Relaxed structures from a DFT study of the step H* + H* → H2(g) (with both atoms from the first of two neighbouring top atoms that aren't dimerised (SiH-H and SiH-H); each site atom also has an outer H) on H-covered Si(001)-2×1

They can include metastable forms, forms that only their symmetry keeps from distorting, and reference structures, such as a clean host or a free molecule. Many lattices were held, and may come from another functional. Learned potentials proposed many of the starting structures, and made any amorphous part.

A slab (50 H and 112 Si atoms), relaxed in r2SCAN+rVV10 with the first 64 atoms held:
162
Lattice="15.3748 0 0 0 15.3748 0 0 0 20" pbc="T T F"
H 1.922 0.789 4.75
H 5.766 0.789 4.75
H 9.609 0.789 4.75
H 13.453 0.789 4.75
H 1.922 3.055 4.75
H 5.766 3.055 4.75
H 9.609 3.055 4.75
H 13.453 3.055 4.75
H 1.922 4.633 4.75
H 5.766 4.633 4.75
H 9.609 4.633 4.75
H 13.453 4.633 4.75
H 1.922 6.899 4.75
H 5.766 6.899 4.75
H 9.609 6.899 4.75
H 13.453 6.899 4.75
H 1.922 8.476 4.75
H 5.766 8.476 4.75
H 9.609 8.476 4.75
H 13.453 8.476 4.75
H 1.922 10.742 4.75
H 5.766 10.742 4.75
H 9.609 10.742 4.75
H 13.453 10.742 4.75
H 1.922 12.32 4.75
H 5.766 12.32 4.75
H 9.609 12.32 4.75
H 13.453 12.32 4.75
H 1.922 14.586 4.75
H 5.766 14.586 4.75
H 9.609 14.586 4.75
H 13.453 14.586 4.75
Si 1.922 1.922 5.718
Si 5.766 1.922 5.718
Si 9.609 1.922 5.718
Si 13.453 1.922 5.718
Si 1.922 5.766 5.718
Si 5.766 5.766 5.718
Si 9.609 5.766 5.718
Si 13.453 5.766 5.718
Si 1.922 9.609 5.718
Si 5.766 9.609 5.718
Si 9.609 9.609 5.718
Si 13.453 9.609 5.718
Si 1.922 13.453 5.718
Si 5.766 13.453 5.718
Si 9.609 13.453 5.718
Si 13.453 13.453 5.718
Si 0 1.922 7.077
Si 3.844 1.922 7.077
Si 7.687 1.922 7.077
Si 11.531 1.922 7.077
Si 0 5.766 7.077
Si 3.844 5.766 7.077
Si 7.687 5.766 7.077
Si 11.531 5.766 7.077
Si 0 9.609 7.077
Si 3.844 9.609 7.077
Si 7.687 9.609 7.077
Si 11.531 9.609 7.077
Si 0 13.453 7.077
Si 3.844 13.453 7.077
Si 7.687 13.453 7.077
Si 11.531 13.453 7.077
Si 3.877 0 8.434
Si 7.654 0 8.434
Si 11.565 0 8.434
Si 15.341 0 8.434
Si 3.871 3.84 8.425
Si 7.667 3.848 8.443
Si 11.551 3.848 8.443
Si 15.347 3.84 8.425
Si 3.876 7.687 8.432
Si 7.652 7.687 8.435
Si 11.566 7.687 8.435
Si 15.343 7.687 8.432
Si 3.871 11.535 8.425
Si 7.667 11.527 8.443
Si 11.552 11.527 8.443
Si 15.348 11.535 8.425
Si 1.922 0 9.707
Si 9.609 0 9.707
Si 1.922 3.841 9.705
Si 1.922 7.687 9.707
Si 9.609 7.688 9.707
Si 1.922 11.533 9.705
Si 9.609 3.879 9.756
Si 9.609 11.496 9.756
Si 5.766 0 9.877
Si 13.453 0 9.877
Si 5.758 3.829 9.854
Si 13.461 3.829 9.854
Si 5.762 7.687 9.874
Si 13.457 7.687 9.874
Si 5.758 11.546 9.854
Si 13.461 11.546 9.854
Si 1.922 1.921 11.023
Si 9.609 1.924 11.027
Si 1.922 5.763 11.02
Si 1.922 9.611 11.02
Si 1.922 13.453 11.023
Si 9.609 13.45 11.027
Si 9.609 5.824 11.091
Si 9.609 9.551 11.092
Si 5.75 5.739 11.245
Si 13.468 5.739 11.245
Si 5.751 9.636 11.245
Si 13.468 9.636 11.245
Si 5.765 1.922 11.276
Si 13.453 1.922 11.276
Si 5.765 13.453 11.276
Si 13.453 13.453 11.277
Si 0.11 1.922 12.516
Si 3.734 1.922 12.516
Si 7.797 1.921 12.519
Si 11.421 1.921 12.519
Si 0.107 5.761 12.508
Si 3.736 5.761 12.508
Si 7.745 5.758 12.525
Si 11.473 5.759 12.525
Si 0.108 9.613 12.508
Si 3.736 9.613 12.508
Si 7.745 9.616 12.525
Si 11.473 9.616 12.525
Si 0.11 13.453 12.516
Si 3.734 13.453 12.516
Si 7.797 13.454 12.519
Si 11.421 13.454 12.519
Si 0.718 0 13.735
Si 3.126 0 13.735
Si 8.405 0 13.74
Si 10.813 0 13.74
Si 0.718 3.845 13.734
Si 3.126 3.845 13.734
Si 8.402 3.843 13.741
Si 10.817 3.843 13.741
Si 0.719 7.687 13.72
Si 3.125 7.688 13.72
Si 0.718 11.53 13.734
Si 3.126 11.53 13.734
Si 8.402 11.531 13.741
Si 10.816 11.531 13.742
Si 7.554 7.687 13.853
Si 11.663 7.687 13.853
H 6.174 7.687 14.423
H 13.043 7.687 14.424
H 8.498 7.686 15.001
H 10.719 7.688 15
H 0.183 0 15.129
H 3.661 0.001 15.129
H 7.869 0 15.134
H 11.35 0.001 15.134
H 0.181 3.847 15.127
H 3.663 3.847 15.127
H 7.876 3.832 15.139
H 11.343 3.833 15.139
H 0.204 7.688 15.12
H 3.64 7.688 15.121
H 0.181 11.528 15.127
H 3.663 11.529 15.127
H 7.875 11.542 15.139
H 11.342 11.542 15.139

A slab (50 H and 112 Si atoms), relaxed in rev-vdW-DF2 with the first 64 atoms held:
162
Lattice="15.3748 0 0 0 15.3748 0 0 0 20" pbc="T T F"
H 1.922 0.789 4.75
H 5.766 0.789 4.75
H 9.609 0.789 4.75
H 13.453 0.789 4.75
H 1.922 3.055 4.75
H 5.766 3.055 4.75
H 9.609 3.055 4.75
H 13.453 3.055 4.75
H 1.922 4.633 4.75
H 5.766 4.633 4.75
H 9.609 4.633 4.75
H 13.453 4.633 4.75
H 1.922 6.899 4.75
H 5.766 6.899 4.75
H 9.609 6.899 4.75
H 13.453 6.899 4.75
H 1.922 8.476 4.75
H 5.766 8.476 4.75
H 9.609 8.476 4.75
H 13.453 8.476 4.75
H 1.922 10.742 4.75
H 5.766 10.742 4.75
H 9.609 10.742 4.75
H 13.453 10.742 4.75
H 1.922 12.32 4.75
H 5.766 12.32 4.75
H 9.609 12.32 4.75
H 13.453 12.32 4.75
H 1.922 14.586 4.75
H 5.766 14.586 4.75
H 9.609 14.586 4.75
H 13.453 14.586 4.75
Si 1.922 1.922 5.718
Si 5.766 1.922 5.718
Si 9.609 1.922 5.718
Si 13.453 1.922 5.718
Si 1.922 5.766 5.718
Si 5.766 5.766 5.718
Si 9.609 5.766 5.718
Si 13.453 5.766 5.718
Si 1.922 9.609 5.718
Si 5.766 9.609 5.718
Si 9.609 9.609 5.718
Si 13.453 9.609 5.718
Si 1.922 13.453 5.718
Si 5.766 13.453 5.718
Si 9.609 13.453 5.718
Si 13.453 13.453 5.718
Si 0 1.922 7.077
Si 3.844 1.922 7.077
Si 7.687 1.922 7.077
Si 11.531 1.922 7.077
Si 0 5.766 7.077
Si 3.844 5.766 7.077
Si 7.687 5.766 7.077
Si 11.531 5.766 7.077
Si 0 9.609 7.077
Si 3.844 9.609 7.077
Si 7.687 9.609 7.077
Si 11.531 9.609 7.077
Si 0 13.453 7.077
Si 3.844 13.453 7.077
Si 7.687 13.453 7.077
Si 11.531 13.453 7.077
Si 3.877 0 8.445
Si 7.654 0 8.444
Si 11.565 0 8.444
Si 15.341 0 8.445
Si 3.87 3.84 8.435
Si 15.348 3.84 8.435
Si 3.875 7.687 8.442
Si 7.651 7.687 8.444
Si 11.567 7.687 8.444
Si 15.343 7.687 8.442
Si 3.871 11.535 8.435
Si 15.348 11.535 8.435
Si 7.668 3.848 8.453
Si 11.551 3.848 8.453
Si 7.668 11.527 8.453
Si 11.551 11.527 8.453
Si 1.922 0 9.727
Si 9.609 0 9.726
Si 1.922 3.841 9.725
Si 1.922 7.687 9.726
Si 9.609 7.687 9.724
Si 1.922 11.533 9.725
Si 9.609 3.88 9.777
Si 9.609 11.495 9.777
Si 5.766 0 9.894
Si 13.452 0 9.894
Si 5.758 3.828 9.87
Si 13.46 3.828 9.87
Si 5.761 7.687 9.891
Si 13.457 7.687 9.891
Si 5.758 11.546 9.87
Si 13.461 11.546 9.87
Si 1.922 5.763 11.048
Si 1.922 9.611 11.048
Si 1.922 1.921 11.051
Si 9.609 1.924 11.054
Si 9.609 5.826 11.12
Si 9.609 9.549 11.12
Si 1.922 13.453 11.051
Si 9.609 13.451 11.054
Si 5.765 1.922 11.301
Si 13.453 1.922 11.3
Si 5.751 5.739 11.268
Si 13.468 5.739 11.269
Si 5.751 9.636 11.268
Si 13.468 9.636 11.268
Si 5.765 13.453 11.3
Si 13.453 13.453 11.301
Si 0.105 5.762 12.543
Si 3.739 5.762 12.542
Si 0.105 9.613 12.543
Si 3.739 9.613 12.543
Si 0.107 1.922 12.552
Si 3.737 1.922 12.552
Si 7.795 1.921 12.553
Si 11.424 1.921 12.553
Si 7.743 5.759 12.56
Si 11.475 5.759 12.56
Si 7.743 9.615 12.56
Si 11.476 9.615 12.56
Si 0.107 13.452 12.552
Si 3.737 13.452 12.552
Si 7.795 13.453 12.553
Si 11.424 13.453 12.553
Si 0.713 0 13.781
Si 3.13 0 13.781
Si 8.401 0 13.785
Si 10.818 0 13.785
Si 0.714 3.846 13.78
Si 3.13 3.846 13.78
Si 8.398 3.843 13.786
Si 10.821 3.844 13.786
Si 0.716 7.687 13.765
Si 3.128 7.687 13.764
Si 0.714 11.529 13.78
Si 3.13 11.529 13.78
Si 8.398 11.531 13.786
Si 10.821 11.531 13.786
Si 7.547 7.687 13.899
Si 11.671 7.687 13.899
H 6.158 7.687 14.476
H 13.06 7.687 14.476
H 8.504 7.687 15.052
H 10.714 7.687 15.051
H 0.168 -0.001 15.184
H 3.676 0.001 15.184
H 7.854 -0.001 15.187
H 11.365 0.001 15.188
H 0.166 3.848 15.182
H 3.678 3.848 15.182
H 7.861 3.832 15.192
H 11.358 3.833 15.192
H 0.191 7.687 15.175
H 3.653 7.688 15.175
H 0.166 11.526 15.182
H 3.678 11.527 15.182
H 7.861 11.542 15.192
H 11.358 11.542 15.192

A slab (50 H and 112 Si atoms), relaxed in PBEsol with the first 64 atoms held:
162
Lattice="15.3748 0 0 0 15.3748 0 0 0 20" pbc="T T F"
H 1.922 0.789 4.75
H 5.766 0.789 4.75
H 9.609 0.789 4.75
H 13.453 0.789 4.75
H 1.922 3.055 4.75
H 5.766 3.055 4.75
H 9.609 3.055 4.75
H 13.453 3.055 4.75
H 1.922 4.633 4.75
H 5.766 4.633 4.75
H 9.609 4.633 4.75
H 13.453 4.633 4.75
H 1.922 6.899 4.75
H 5.766 6.899 4.75
H 9.609 6.899 4.75
H 13.453 6.899 4.75
H 1.922 8.476 4.75
H 5.766 8.476 4.75
H 9.609 8.476 4.75
H 13.453 8.476 4.75
H 1.922 10.742 4.75
H 5.766 10.742 4.75
H 9.609 10.742 4.75
H 13.453 10.742 4.75
H 1.922 12.32 4.75
H 5.766 12.32 4.75
H 9.609 12.32 4.75
H 13.453 12.32 4.75
H 1.922 14.586 4.75
H 5.766 14.586 4.75
H 9.609 14.586 4.75
H 13.453 14.586 4.75
Si 1.922 1.922 5.718
Si 5.766 1.922 5.718
Si 9.609 1.922 5.718
Si 13.453 1.922 5.718
Si 1.922 5.766 5.718
Si 5.766 5.766 5.718
Si 9.609 5.766 5.718
Si 13.453 5.766 5.718
Si 1.922 9.609 5.718
Si 5.766 9.609 5.718
Si 9.609 9.609 5.718
Si 13.453 9.609 5.718
Si 1.922 13.453 5.718
Si 5.766 13.453 5.718
Si 9.609 13.453 5.718
Si 13.453 13.453 5.718
Si 0 1.922 7.077
Si 3.844 1.922 7.077
Si 7.687 1.922 7.077
Si 11.531 1.922 7.077
Si 0 5.766 7.077
Si 3.844 5.766 7.077
Si 7.687 5.766 7.077
Si 11.531 5.766 7.077
Si 0 9.609 7.077
Si 3.844 9.609 7.077
Si 7.687 9.609 7.077
Si 11.531 9.609 7.077
Si 0 13.453 7.077
Si 3.844 13.453 7.077
Si 7.687 13.453 7.077
Si 11.531 13.453 7.077
Si 3.879 0 8.432
Si 7.652 0 8.431
Si 11.567 0 8.431
Si 15.34 0 8.432
Si 3.872 3.84 8.424
Si 7.666 3.848 8.442
Si 11.552 3.848 8.442
Si 15.346 3.84 8.424
Si 3.877 7.687 8.431
Si 7.649 7.687 8.433
Si 11.569 7.687 8.433
Si 15.341 7.687 8.431
Si 3.872 11.535 8.424
Si 7.667 11.527 8.442
Si 11.552 11.527 8.442
Si 15.346 11.535 8.424
Si 1.922 0 9.702
Si 9.609 0 9.701
Si 1.922 3.842 9.702
Si 1.922 7.687 9.703
Si 9.609 7.687 9.7
Si 1.922 11.532 9.702
Si 9.609 3.881 9.754
Si 9.609 11.494 9.754
Si 5.766 0 9.874
Si 13.453 0 9.874
Si 5.758 3.829 9.851
Si 13.46 3.829 9.851
Si 5.762 7.687 9.873
Si 13.456 7.687 9.873
Si 5.758 11.546 9.851
Si 13.46 11.546 9.851
Si 1.922 1.921 11.017
Si 9.609 1.924 11.021
Si 1.922 5.764 11.017
Si 1.922 9.611 11.017
Si 1.922 13.453 11.017
Si 9.609 13.451 11.021
Si 9.609 5.826 11.088
Si 9.609 9.549 11.088
Si 5.751 5.74 11.24
Si 13.468 5.74 11.241
Si 5.751 9.635 11.241
Si 13.468 9.635 11.24
Si 5.765 1.922 11.27
Si 13.453 1.922 11.27
Si 5.765 13.453 11.27
Si 13.453 13.453 11.27
Si 0.109 1.922 12.508
Si 3.735 1.922 12.507
Si 7.797 1.92 12.51
Si 11.422 1.92 12.509
Si 0.106 5.762 12.502
Si 3.737 5.762 12.502
Si 7.745 5.759 12.518
Si 11.474 5.759 12.518
Si 0.107 9.613 12.502
Si 3.737 9.613 12.502
Si 7.745 9.615 12.519
Si 11.474 9.615 12.518
Si 0.109 13.453 12.507
Si 3.735 13.453 12.508
Si 7.797 13.454 12.509
Si 11.422 13.454 12.51
Si 0.722 0 13.722
Si 3.122 0 13.722
Si 8.409 0 13.726
Si 10.809 0 13.726
Si 0.722 3.844 13.721
Si 3.121 3.844 13.721
Si 8.407 3.842 13.726
Si 10.812 3.842 13.726
Si 0.721 7.687 13.71
Si 3.123 7.687 13.71
Si 0.722 11.53 13.721
Si 3.122 11.531 13.721
Si 8.406 11.532 13.726
Si 10.812 11.533 13.726
Si 7.554 7.687 13.846
Si 11.664 7.687 13.846
H 6.159 7.687 14.421
H 13.059 7.687 14.422
H 8.516 7.687 14.999
H 10.701 7.688 14.998
H 0.188 -0.001 15.131
H 3.655 0.001 15.131
H 7.875 -0.001 15.134
H 11.344 0.001 15.134
H 0.187 3.845 15.13
H 3.656 3.845 15.129
H 7.884 3.83 15.139
H 11.335 3.831 15.139
H 0.198 7.687 15.122
H 3.646 7.687 15.122
H 0.187 11.529 15.129
H 3.657 11.53 15.13
H 7.884 11.544 15.139
H 11.334 11.544 15.139
